Relaxed structures: Cmcm Hf3AlN(001) on P-3m1 Cs2PtC2(10-10)

8 cells of Hf3AlN(001) on 5 of Cs2PtC2(10-10), with [3-10] along [1-213]; the film is strained by +2.0% and −3.8% in the plane and +1.1% along its normal. The learned potential PET-MAD placed the film on the substrate, for up to three pairs of terminations. DFT then relaxed up to 6 Å on each side of the interface, with the rest of the substrate held and the rest of the film rigid, and the same atoms of each slab alone.

The interface (24 Al, 50 C, 50 Cs, 72 Hf, 24 N and 25 Pt atoms), relaxed in r2SCAN+rVV10:
245
Lattice="5.1987 5.6382 0 -15.5961 11.2763 0 0 0 50.4" pbc="T T F"
Cs -1.591 2.84 7.341
Cs -6.789 8.478 7.341
Cs -1.591 8.478 7.341
Cs -11.988 14.116 7.341
Cs -6.789 14.116 7.341
Pt -4.909 5.648 8.902
C -2.943 5.647 8.913
Pt 0.29 5.648 8.902
C 2.255 5.647 8.913
C -6.875 5.652 8.933
C -1.677 5.652 8.933
C 3.522 5.652 8.933
Pt -15.306 11.286 8.902
C -13.341 11.285 8.913
C -12.074 11.29 8.933
Pt -10.108 11.286 8.902
C -8.142 11.285 8.913
C -6.875 11.29 8.933
Pt -4.909 11.286 8.902
C -2.943 11.285 8.913
Cs -3.767 2.823 10.587
Cs 1.432 2.823 10.587
Cs -8.965 8.461 10.587
Cs -3.767 8.461 10.587
Cs -8.965 14.1 10.587
Cs -6.638 5.638 12.156
Cs -1.439 5.638 12.156
Cs 3.76 5.638 12.156
Cs -11.837 11.276 12.156
Cs -6.638 11.276 12.156
C -3.234 2.819 13.783
C -1.965 2.819 13.783
Pt 0 2.819 13.783
C 1.965 2.819 13.783
Pt -10.397 8.457 13.783
C -8.433 8.457 13.783
C -7.164 8.457 13.783
Pt -5.199 8.457 13.783
C -3.234 8.457 13.783
C -1.965 8.457 13.783
Pt 0 8.457 13.783
C -12.362 14.095 13.783
Pt -10.397 14.095 13.783
C -8.433 14.095 13.783
C -7.163 14.095 13.783
Cs -3.76 5.638 15.411
Cs 1.439 5.638 15.411
Cs -14.157 11.276 15.411
Cs -8.958 11.276 15.411
Cs -3.76 11.276 15.411
Cs -1.439 2.819 17.038
Cs -6.638 8.457 17.038
Cs -1.439 8.457 17.038
Cs -11.837 14.095 17.038
Cs -6.638 14.095 17.038
Pt 0 0 18.666
C -7.164 5.638 18.666
Pt -5.199 5.638 18.666
C -3.234 5.638 18.666
C -1.965 5.638 18.666
Pt 0 5.638 18.666
C 1.965 5.638 18.666
C 3.234 5.638 18.666
C -13.631 11.276 18.666
C -12.362 11.276 18.666
Pt -10.397 11.276 18.666
C -8.433 11.276 18.666
C -7.164 11.276 18.666
Pt -5.199 11.276 18.666
C -3.234 11.276 18.666
Cs -3.76 2.819 20.294
Cs 1.439 2.819 20.294
Cs -8.958 8.457 20.294
Cs -3.76 8.457 20.294
Cs -8.958 14.095 20.294
Cs -6.638 5.638 21.921
Cs -1.439 5.638 21.921
Cs 3.76 5.638 21.921
Cs -11.837 11.276 21.921
Cs -6.638 11.276 21.921
C -3.234 2.819 23.549
C -1.965 2.819 23.549
Pt 0 2.819 23.549
C 1.965 2.819 23.549
Pt -10.397 8.457 23.549
C -8.433 8.457 23.549
C -7.164 8.457 23.549
Pt -5.199 8.457 23.549
C -3.234 8.457 23.549
C -1.965 8.457 23.549
Pt 0 8.457 23.549
C -12.362 14.095 23.549
Pt -10.397 14.095 23.549
C -8.433 14.095 23.549
C -7.163 14.095 23.549
Cs 1.422 5.626 25.314
Cs -3.815 5.657 25.317
Cs -14.199 11.272 25.257
Cs -8.992 11.296 25.337
Cs -3.81 11.258 25.262
Cs -1.421 8.427 26.632
Cs -6.767 8.468 26.627
Cs -11.865 14.065 26.606
Cs -1.54 2.839 26.681
Cs -6.652 14.096 26.684
C -3.961 11.286 28.645
Pt -5.936 5.61 28.686
C 1.236 5.635 28.747
Pt 4.472 5.636 28.67
C -13.081 11.246 28.652
C -14.359 11.26 28.652
C -2.685 11.269 28.654
C -3.951 5.602 28.828
C -2.676 5.606 28.761
Pt -0.728 5.579 28.823
C 2.511 5.638 28.782
Pt -11.144 11.211 28.798
C -9.156 11.244 28.825
C -7.88 11.261 28.8
Pt -5.915 11.26 28.765
Cs 1.177 2.82 29.035
Cs -4.087 8.45 28.962
Cs -9.33 14.083 29.067
Cs -9.227 8.463 29.177
Cs 1.076 8.452 29.163
Hf -2.371 5.753 31.236
Hf -13.374 11.387 31.193
Hf -3.711 11.372 31.225
Hf -5.645 5.736 31.347
Hf 0.847 5.728 31.289
Hf 4.106 5.748 31.335
Hf -6.945 11.393 31.317
Hf -10.183 11.365 31.36
N 0.58 1.502 31.725
N -7.248 7.141 31.724
N -3.982 7.162 31.725
N -0.728 7.155 31.747
N 2.511 7.153 31.732
N -11.77 12.796 31.738
N -8.526 12.81 31.751
N -5.282 12.788 31.758
Hf -1.021 2.961 32.193
Hf -5.598 8.591 32.219
Hf -2.303 8.593 32.227
Hf -6.851 14.25 32.211
Hf 2.243 2.934 32.273
Hf -8.819 8.559 32.326
Hf 0.919 8.573 32.313
Hf -10.139 14.228 32.274
Hf 0.512 1.102 34.003
Al 0.693 4.447 33.972
Al -5.806 4.458 33.997
Al -2.54 4.459 33.964
Al 3.943 4.459 33.993
Hf -7.293 6.731 34.02
Hf -4.034 6.75 34.004
Hf -0.79 6.735 34.023
Hf 2.462 6.742 34.015
Al -13.589 10.097 33.962
Al -10.354 10.095 33.999
Al -7.099 10.094 33.985
Al -3.855 10.081 33.96
Hf -11.834 12.376 34.028
Hf -8.581 12.387 34.017
Hf -5.343 12.367 34.022
Hf -1.004 3.059 35.848
Hf -5.553 8.697 35.849
Hf -2.306 8.697 35.849
Hf 0.946 8.699 35.843
Hf -10.1 14.339 35.844
Hf 2.241 3.058 35.85
Hf -8.805 8.695 35.851
Hf -6.854 14.337 35.85
N 0.563 1.603 36.226
N -7.235 7.241 36.226
N -3.986 7.241 36.226
N -0.737 7.241 36.226
N 2.512 7.241 36.226
N -11.784 12.879 36.226
N -8.535 12.879 36.226
N -5.286 12.879 36.226
Hf -5.672 5.783 36.578
Hf -2.423 5.783 36.578
Hf 0.826 5.783 36.578
Hf 4.075 5.783 36.578
Hf -13.471 11.421 36.578
Hf -10.221 11.421 36.578
Hf -6.972 11.421 36.578
Hf -3.723 11.421 36.578
Al -4.118 4.382 38.444
Al -0.869 4.382 38.444
Al 2.38 4.382 38.444
Al -11.916 10.02 38.444
Al -8.667 10.02 38.444
Al -5.418 10.02 38.444
Al -2.168 10.02 38.444
Al -9.966 15.658 38.444
Hf -2.645 2.041 38.454
Hf 0.604 2.041 38.454
Hf -10.443 7.679 38.454
Hf -7.194 7.679 38.454
Hf -3.945 7.679 38.454
Hf -0.696 7.679 38.454
Hf -11.743 13.317 38.454
Hf -8.494 13.317 38.454
Hf -5.672 5.767 40.328
Hf -2.423 5.767 40.328
Hf 0.826 5.767 40.328
Hf 4.075 5.767 40.328
Hf -13.47 11.405 40.328
Hf -10.221 11.405 40.328
Hf -6.972 11.405 40.328
Hf -3.723 11.405 40.328
N 0.559 1.59 40.645
N -7.239 7.228 40.645
N -3.99 7.228 40.645
N -0.741 7.228 40.645
N 2.509 7.228 40.645
N -11.788 12.866 40.645
N -8.539 12.866 40.645
N -5.289 12.866 40.645
Hf -1.004 3.063 41.032
Hf 2.245 3.063 41.032
Hf -8.803 8.701 41.032
Hf -5.553 8.701 41.032
Hf -2.304 8.701 41.032
Hf 0.945 8.701 41.032
Hf -10.102 14.34 41.032
Hf -6.853 14.34 41.032
Hf 0.493 1.12 42.79
Hf -7.306 6.758 42.79
Hf -4.056 6.758 42.79
Hf -0.807 6.758 42.79
Hf 2.442 6.758 42.79
Hf -11.854 12.396 42.79
Hf -8.605 12.396 42.79
Hf -5.356 12.396 42.79
Al -5.783 4.361 43.045
Al -2.534 4.361 43.045
Al 0.715 4.361 43.045
Al 3.964 4.361 43.045
Al -13.582 9.999 43.045
Al -10.332 9.999 43.045
Al -7.083 9.999 43.045
Al -3.834 9.999 43.045

The strained slab of Cmcm Hf3AlN(001) alone (24 Al, 72 Hf and 24 N atoms), relaxed in r2SCAN+rVV10:
120
Lattice="5.1987 5.6382 0 -15.5961 11.2763 0 0 0 25.6" pbc="T T F"
Hf -5.638 5.729 7.015
Hf -2.389 5.729 7.015
Hf 0.861 5.729 7.015
Hf 4.11 5.729 7.015
Hf -13.436 11.367 7.015
Hf -10.187 11.367 7.015
Hf -6.938 11.367 7.015
Hf -3.688 11.367 7.015
N 0.571 1.522 7.189
N -7.228 7.16 7.189
N -3.978 7.16 7.189
N -0.729 7.16 7.189
N 2.52 7.16 7.189
N -11.776 12.798 7.189
N -8.527 12.798 7.189
N -5.278 12.798 7.189
Hf -1.016 2.992 7.654
Hf 2.233 2.992 7.654
Hf -8.814 8.63 7.654
Hf -5.565 8.63 7.654
Hf -2.316 8.63 7.654
Hf 0.933 8.63 7.654
Hf -10.114 14.268 7.654
Hf -6.865 14.268 7.654
Hf 0.514 1.12 9.525
Al -5.807 4.41 9.505
Al -2.558 4.41 9.505
Al 0.692 4.41 9.505
Al 3.941 4.41 9.505
Hf -7.284 6.758 9.525
Hf -4.035 6.758 9.525
Hf -0.786 6.758 9.525
Hf 2.464 6.758 9.525
Al -13.605 10.048 9.505
Al -10.356 10.048 9.505
Al -7.107 10.048 9.505
Al -3.857 10.048 9.505
Hf -11.833 12.396 9.525
Hf -8.584 12.396 9.525
Hf -5.334 12.396 9.525
Hf -1.003 3.05 11.398
Hf 2.246 3.05 11.398
Hf -8.801 8.688 11.398
Hf -5.552 8.688 11.398
Hf -2.302 8.688 11.398
Hf 0.947 8.688 11.398
Hf -10.101 14.326 11.398
Hf -6.851 14.326 11.398
N 0.563 1.592 11.751
N -7.235 7.23 11.751
N -3.986 7.23 11.751
N -0.737 7.23 11.751
N 2.512 7.23 11.751
N -11.784 12.868 11.751
N -8.535 12.868 11.751
N -5.286 12.868 11.751
Hf -5.672 5.772 12.104
Hf -2.423 5.772 12.104
Hf 0.826 5.772 12.104
Hf 4.075 5.772 12.104
Hf -13.47 11.41 12.104
Hf -10.221 11.41 12.104
Hf -6.972 11.41 12.104
Hf -3.723 11.41 12.104
Hf -2.645 2.03 13.979
Hf 0.604 2.03 13.979
Al -4.118 4.371 13.97
Al -0.869 4.371 13.97
Al 2.381 4.371 13.97
Hf -10.443 7.668 13.979
Hf -7.194 7.668 13.979
Hf -3.945 7.668 13.979
Hf -0.696 7.668 13.979
Al -11.916 10.009 13.97
Al -8.667 10.009 13.97
Al -5.417 10.009 13.97
Al -2.168 10.009 13.97
Hf -11.743 13.306 13.979
Hf -8.493 13.306 13.979
Al -9.966 15.647 13.97
Hf -5.672 5.756 15.853
Hf -2.423 5.756 15.853
Hf 0.827 5.756 15.853
Hf 4.076 5.756 15.853
Hf -13.47 11.394 15.853
Hf -10.221 11.394 15.853
Hf -6.971 11.394 15.853
Hf -3.722 11.394 15.853
N 0.559 1.579 16.171
N -7.239 7.217 16.171
N -3.989 7.217 16.171
N -0.74 7.217 16.171
N 2.509 7.217 16.171
N -11.788 12.855 16.171
N -8.538 12.855 16.171
N -5.289 12.855 16.171
Hf -1.004 3.052 16.557
Hf 2.245 3.052 16.557
Hf -8.802 8.69 16.557
Hf -5.553 8.69 16.557
Hf -2.304 8.69 16.557
Hf 0.945 8.69 16.557
Hf -10.102 14.329 16.557
Hf -6.853 14.329 16.557
Hf 0.493 1.109 18.315
Hf -7.305 6.747 18.315
Hf -4.056 6.747 18.315
Hf -0.807 6.747 18.315
Hf 2.442 6.747 18.315
Hf -11.854 12.385 18.315
Hf -8.605 12.385 18.315
Hf -5.356 12.385 18.315
Al -5.783 4.35 18.57
Al -2.534 4.35 18.57
Al 0.715 4.35 18.57
Al 3.964 4.35 18.57
Al -13.581 9.988 18.57
Al -10.332 9.988 18.57
Al -7.083 9.988 18.57
Al -3.834 9.988 18.57

The interface (24 Al, 50 C, 50 Cs, 72 Hf, 24 N and 25 Pt atoms), relaxed in r2SCAN+rVV10:
245
Lattice="5.1987 5.6382 0 -15.5961 11.2763 0 0 0 51.2" pbc="T T F"
Cs -1.591 2.84 6.642
Cs -6.789 8.478 6.642
Cs -1.591 8.478 6.642
Cs -11.988 14.116 6.642
Cs -6.789 14.116 6.642
Pt -4.909 5.648 8.204
C -2.943 5.647 8.214
Pt 0.29 5.648 8.204
C 2.255 5.647 8.214
C -6.875 5.652 8.234
C -1.677 5.652 8.234
C 3.522 5.652 8.234
Pt -15.306 11.286 8.204
C -13.341 11.285 8.214
C -12.074 11.29 8.234
Pt -10.108 11.286 8.204
C -8.142 11.285 8.214
C -6.875 11.29 8.234
Pt -4.909 11.286 8.204
C -2.943 11.285 8.214
Cs -3.767 2.823 9.888
Cs 1.432 2.823 9.888
Cs -8.965 8.461 9.888
Cs -3.767 8.461 9.888
Cs -8.965 14.1 9.888
Cs -6.638 5.638 11.457
Cs -1.439 5.638 11.457
Cs 3.76 5.638 11.457
Cs -11.837 11.276 11.457
Cs -6.638 11.276 11.457
C -3.234 2.819 13.085
C -1.965 2.819 13.085
Pt 0 2.819 13.085
C 1.965 2.819 13.085
Pt -10.397 8.457 13.085
C -8.433 8.457 13.085
C -7.164 8.457 13.085
Pt -5.199 8.457 13.085
C -3.234 8.457 13.085
C -1.965 8.457 13.085
Pt 0 8.457 13.085
C -12.362 14.095 13.085
Pt -10.397 14.095 13.085
C -8.433 14.095 13.085
C -7.163 14.095 13.085
Cs -3.76 5.638 14.712
Cs 1.439 5.638 14.712
Cs -14.157 11.276 14.712
Cs -8.958 11.276 14.712
Cs -3.76 11.276 14.712
Cs -1.439 2.819 16.34
Cs -6.638 8.457 16.34
Cs -1.439 8.457 16.34
Cs -11.837 14.095 16.34
Cs -6.638 14.095 16.34
Pt 0 0 17.967
C -7.164 5.638 17.967
Pt -5.199 5.638 17.967
C -3.234 5.638 17.967
C -1.965 5.638 17.967
Pt 0 5.638 17.967
C 1.965 5.638 17.967
C 3.234 5.638 17.967
C -13.631 11.276 17.967
C -12.362 11.276 17.967
Pt -10.397 11.276 17.967
C -8.433 11.276 17.967
C -7.164 11.276 17.967
Pt -5.199 11.276 17.967
C -3.234 11.276 17.967
Cs -3.76 2.819 19.595
Cs 1.439 2.819 19.595
Cs -8.958 8.457 19.595
Cs -3.76 8.457 19.595
Cs -8.958 14.095 19.595
Cs -6.638 5.638 21.223
Cs -1.439 5.638 21.223
Cs 3.76 5.638 21.223
Cs -11.837 11.276 21.223
Cs -6.638 11.276 21.223
C -3.234 2.819 22.85
C -1.965 2.819 22.85
Pt 0 2.819 22.85
C 1.965 2.819 22.85
Pt -10.397 8.457 22.85
C -8.433 8.457 22.85
C -7.164 8.457 22.85
Pt -5.199 8.457 22.85
C -3.234 8.457 22.85
C -1.965 8.457 22.85
Pt 0 8.457 22.85
C -12.362 14.095 22.85
Pt -10.397 14.095 22.85
C -8.433 14.095 22.85
C -7.163 14.095 22.85
Cs -3.772 5.645 24.477
Cs 1.433 5.646 24.476
Cs -14.17 11.284 24.476
Cs -8.967 11.282 24.475
Cs -3.769 11.285 24.476
Cs -1.466 2.85 26.126
Cs -6.669 8.488 26.136
Cs -1.471 8.487 26.113
Cs -11.87 14.124 26.127
Cs -6.67 14.125 26.109
C -7.244 5.68 27.732
Pt -5.281 5.68 27.712
C -3.316 5.688 27.715
C -2.045 5.688 27.731
Pt -0.082 5.697 27.709
C 1.883 5.693 27.714
C 3.154 5.68 27.734
Pt 5.117 5.676 27.714
C -13.714 11.321 27.714
C -12.442 11.318 27.73
Pt -10.48 11.324 27.709
C -8.515 11.326 27.713
C -7.244 11.323 27.732
Pt -5.281 11.328 27.711
C -3.316 11.33 27.713
Cs -3.759 2.915 29.457
Cs 1.454 2.917 29.473
Cs -9.006 8.547 29.468
Cs -3.679 8.558 29.467
Cs -8.88 14.182 29.454
Al -3.568 3.736 33.049
Al -0.352 3.706 32.99
Al 2.972 3.716 32.998
Al -11.368 9.339 32.972
Al -1.589 9.342 32.974
Al -8.087 9.368 33.028
Al -4.911 9.358 33.02
Al -9.447 15.008 33.044
Hf -0.551 0.453 33.249
Hf -6.397 11.729 33.248
Hf -8.354 6.051 33.265
Hf -5.103 6.08 33.254
Hf -1.851 6.077 33.251
Hf 1.393 6.051 33.266
Hf -12.9 11.7 33.26
Hf -9.653 11.703 33.261
Hf -2.048 2.376 34.992
Hf 1.207 2.387 34.968
Hf -9.839 8.022 34.974
Hf -6.596 8.011 34.998
Hf -3.344 8.025 34.97
Hf -0.094 8.015 34.986
Hf -11.143 13.65 34.996
Hf -7.895 13.659 34.98
N -0.494 0.891 35.381
N -8.295 6.525 35.387
N -5.042 6.527 35.383
N -1.797 6.528 35.381
N 1.454 6.524 35.388
N -12.845 12.165 35.385
N -9.591 12.164 35.387
N -6.344 12.168 35.38
Hf -6.729 5.07 35.724
Hf -3.478 5.082 35.733
Hf -0.234 5.073 35.728
Hf 3.02 5.073 35.726
Hf -14.527 10.72 35.734
Hf -11.28 10.709 35.725
Hf -8.026 10.717 35.73
Hf -4.781 10.717 35.732
Hf -0.449 1.343 37.591
Al -1.927 3.675 37.596
Al 1.322 3.675 37.592
Hf -8.246 6.98 37.592
Hf -4.999 6.98 37.592
Hf -1.747 6.983 37.59
Hf 1.499 6.978 37.593
Al -9.724 9.314 37.592
Al -6.474 9.314 37.596
Al -3.227 9.313 37.593
Al 0.024 9.314 37.593
Hf -12.794 12.62 37.591
Hf -9.548 12.617 37.593
Hf -6.296 12.621 37.59
Al -11.023 14.952 37.595
Al -7.776 14.951 37.594
Hf -6.729 5.069 39.477
Hf -3.48 5.069 39.477
Hf -0.231 5.069 39.477
Hf 3.018 5.069 39.477
Hf -14.527 10.707 39.477
Hf -11.278 10.707 39.477
Hf -8.029 10.707 39.477
Hf -4.78 10.707 39.477
N -0.495 0.889 39.831
N -8.293 6.527 39.831
N -5.044 6.527 39.831
N -1.795 6.527 39.831
N 1.455 6.527 39.831
N -12.842 12.165 39.831
N -9.593 12.165 39.831
N -6.343 12.165 39.831
Hf -2.061 2.354 40.155
Hf 1.188 2.354 40.155
Hf -9.859 7.993 40.155
Hf -6.61 7.992 40.155
Hf -3.361 7.992 40.155
Hf -0.112 7.992 40.155
Hf -11.159 13.631 40.155
Hf -7.91 13.631 40.155
Hf -0.532 0.46 42.052
Al -3.612 3.709 42.069
Al -0.363 3.709 42.069
Al 2.886 3.709 42.069
Hf -8.33 6.098 42.052
Hf -5.081 6.098 42.052
Hf -1.832 6.098 42.052
Hf 1.417 6.098 42.052
Al -11.41 9.347 42.069
Al -8.161 9.347 42.069
Al -4.912 9.347 42.069
Al -1.663 9.347 42.069
Hf -12.879 11.736 42.052
Hf -9.63 11.736 42.052
Hf -6.381 11.736 42.052
Al -9.461 14.985 42.069
Hf -2.046 2.315 43.967
Hf 1.203 2.315 43.967
Hf -9.844 7.953 43.967
Hf -6.595 7.953 43.967
Hf -3.345 7.953 43.967
Hf -0.096 7.953 43.967
Hf -11.143 13.591 43.967
Hf -7.894 13.591 43.967
N -0.489 0.82 44.408
N -8.287 6.458 44.408
N -5.038 6.458 44.408
N -1.789 6.458 44.408
N 1.46 6.458 44.408
N -12.836 12.096 44.408
N -9.587 12.096 44.408
N -6.338 12.096 44.408
Hf -6.71 5.037 44.55
Hf -3.46 5.037 44.55
Hf -0.211 5.037 44.55
Hf 3.038 5.037 44.55
Hf -14.508 10.676 44.55
Hf -11.258 10.676 44.55
Hf -8.009 10.676 44.55
Hf -4.76 10.676 44.55

The strained slab of Cmcm Hf3AlN(001) alone (24 Al, 72 Hf and 24 N atoms), relaxed in r2SCAN+rVV10:
120
Lattice="5.1987 5.6382 0 -15.5961 11.2763 0 0 0 25.6" pbc="T T F"
Al -3.566 3.77 7.021
Al -0.317 3.77 7.021
Al 2.932 3.77 7.021
Al -11.364 9.408 7.021
Al -8.115 9.408 7.021
Al -4.866 9.408 7.021
Al -1.617 9.408 7.021
Al -9.415 15.046 7.021
Hf -0.548 0.498 7.286
Hf -8.346 6.136 7.286
Hf -5.096 6.136 7.286
Hf -1.847 6.137 7.286
Hf 1.402 6.137 7.286
Hf -12.895 11.775 7.286
Hf -9.645 11.775 7.286
Hf -6.396 11.775 7.286
Hf -2.04 2.438 9.01
Hf 1.209 2.438 9.01
Hf -9.838 8.076 9.01
Hf -6.589 8.076 9.01
Hf -3.34 8.076 9.01
Hf -0.091 8.076 9.01
Hf -11.138 13.714 9.01
Hf -7.889 13.714 9.01
N -0.49 0.947 9.413
N -8.288 6.585 9.413
N -5.039 6.585 9.413
N -1.79 6.585 9.413
N 1.459 6.585 9.413
N -12.837 12.223 9.413
N -9.588 12.223 9.413
N -6.339 12.223 9.413
Hf -6.725 5.131 9.758
Hf -3.475 5.131 9.758
Hf -0.226 5.131 9.758
Hf 3.023 5.131 9.758
Hf -14.523 10.769 9.758
Hf -11.274 10.769 9.758
Hf -8.024 10.769 9.758
Hf -4.775 10.769 9.758
Hf -0.443 1.401 11.618
Al -1.921 3.731 11.62
Al 1.328 3.731 11.62
Hf -8.241 7.039 11.618
Hf -4.992 7.039 11.618
Hf -1.742 7.039 11.618
Hf 1.507 7.039 11.618
Al -9.719 9.369 11.62
Al -6.47 9.369 11.62
Al -3.221 9.369 11.62
Al 0.029 9.369 11.62
Hf -12.79 12.677 11.618
Hf -9.54 12.677 11.618
Hf -6.291 12.677 11.618
Al -11.019 15.007 11.62
Al -7.769 15.007 11.62
Hf -6.723 5.127 13.503
Hf -3.474 5.127 13.503
Hf -0.225 5.127 13.503
Hf 3.025 5.127 13.503
Hf -14.521 10.765 13.503
Hf -11.272 10.765 13.503
Hf -8.023 10.765 13.503
Hf -4.773 10.765 13.503
N -0.488 0.946 13.856
N -8.286 6.585 13.856
N -5.037 6.585 13.856
N -1.788 6.584 13.856
N 1.461 6.585 13.856
N -12.835 12.223 13.856
N -9.586 12.223 13.856
N -6.337 12.223 13.856
Hf -2.055 2.412 14.181
Hf 1.195 2.412 14.181
Hf -9.853 8.05 14.181
Hf -6.603 8.05 14.181
Hf -3.354 8.05 14.181
Hf -0.105 8.05 14.181
Hf -11.152 13.688 14.181
Hf -7.903 13.688 14.181
Hf -0.526 0.517 16.077
Al -3.606 3.766 16.095
Al -0.357 3.766 16.095
Al 2.893 3.766 16.095
Hf -8.324 6.156 16.077
Hf -5.075 6.156 16.077
Hf -1.826 6.156 16.077
Hf 1.424 6.156 16.077
Al -11.404 9.404 16.095
Al -8.155 9.404 16.095
Al -4.905 9.404 16.095
Al -1.656 9.404 16.095
Hf -12.873 11.794 16.077
Hf -9.624 11.794 16.077
Hf -6.374 11.794 16.077
Al -9.454 15.043 16.095
Hf -2.039 2.373 17.993
Hf 1.21 2.373 17.993
Hf -9.837 8.011 17.993
Hf -6.588 8.011 17.993
Hf -3.339 8.011 17.993
Hf -0.09 8.011 17.993
Hf -11.137 13.649 17.993
Hf -7.888 13.649 17.993
N -0.483 0.877 18.434
N -8.281 6.515 18.434
N -5.032 6.515 18.434
N -1.783 6.515 18.434
N 1.467 6.515 18.434
N -12.83 12.153 18.434
N -9.581 12.153 18.434
N -6.331 12.153 18.434
Hf -6.703 5.095 18.576
Hf -3.454 5.095 18.576
Hf -0.205 5.095 18.576
Hf 3.045 5.095 18.576
Hf -14.501 10.733 18.576
Hf -11.252 10.733 18.576
Hf -8.003 10.733 18.576
Hf -4.754 10.733 18.576
